Relaxed structures from a DFT study of the gas-phase reaction Si(CH3)3(OCH3) + Si(NH2)(OSiH3)3 → Si(CH3)3(NH2) + Si(OCH3)(OSiH3)3; second reactant: a molecular model of an amino group on oxide, surface modeled: silicon oxynitride

They can include metastable forms and fragments. Learned potentials proposed many of the starting structures.

The reactants' complex (4 C, 23 H, 1 N, 4 O and 5 Si atoms, singlet), relaxed in ωB97X-D3(BJ):
37
pbc="F F F"
C 0.913 -0.873 -2.663
H 0.69 -0.456 -3.662
H 2.004 -1.008 -2.573
H 0.434 -1.861 -2.584
O 0.415 -0.045 -1.628
Si 0.715 1.599 -1.601
C -0.213 2.413 -3.004
H -1.296 2.234 -2.917
H 0.117 2.04 -3.987
H -0.048 3.503 -2.992
C 2.546 1.908 -1.8
H 2.756 2.988 -1.738
H 2.917 1.554 -2.775
H 3.123 1.404 -1.009
C 0.088 2.19 0.045
H 0.216 3.28 0.139
H 0.632 1.705 0.869
H -0.982 1.961 0.162
N -1.788 -1.29 -0.008
H -1.266 -0.836 -0.748
H -2.754 -1.451 -0.245
Si -1.308 -1.015 1.593
O -1.835 -2.253 2.521
Si -1.719 -3.873 2.285
H -2.788 -4.346 1.368
H -0.394 -4.216 1.701
H -1.867 -4.547 3.598
O 0.316 -0.917 1.627
Si 1.635 -1.613 0.953
H 2.553 -0.554 0.467
H 2.338 -2.404 1.997
H 1.272 -2.517 -0.164
O -1.891 0.344 2.266
Si -1.472 1.473 3.374
H 0 1.5 3.573
H -2.131 1.177 4.672
H -1.927 2.801 2.891
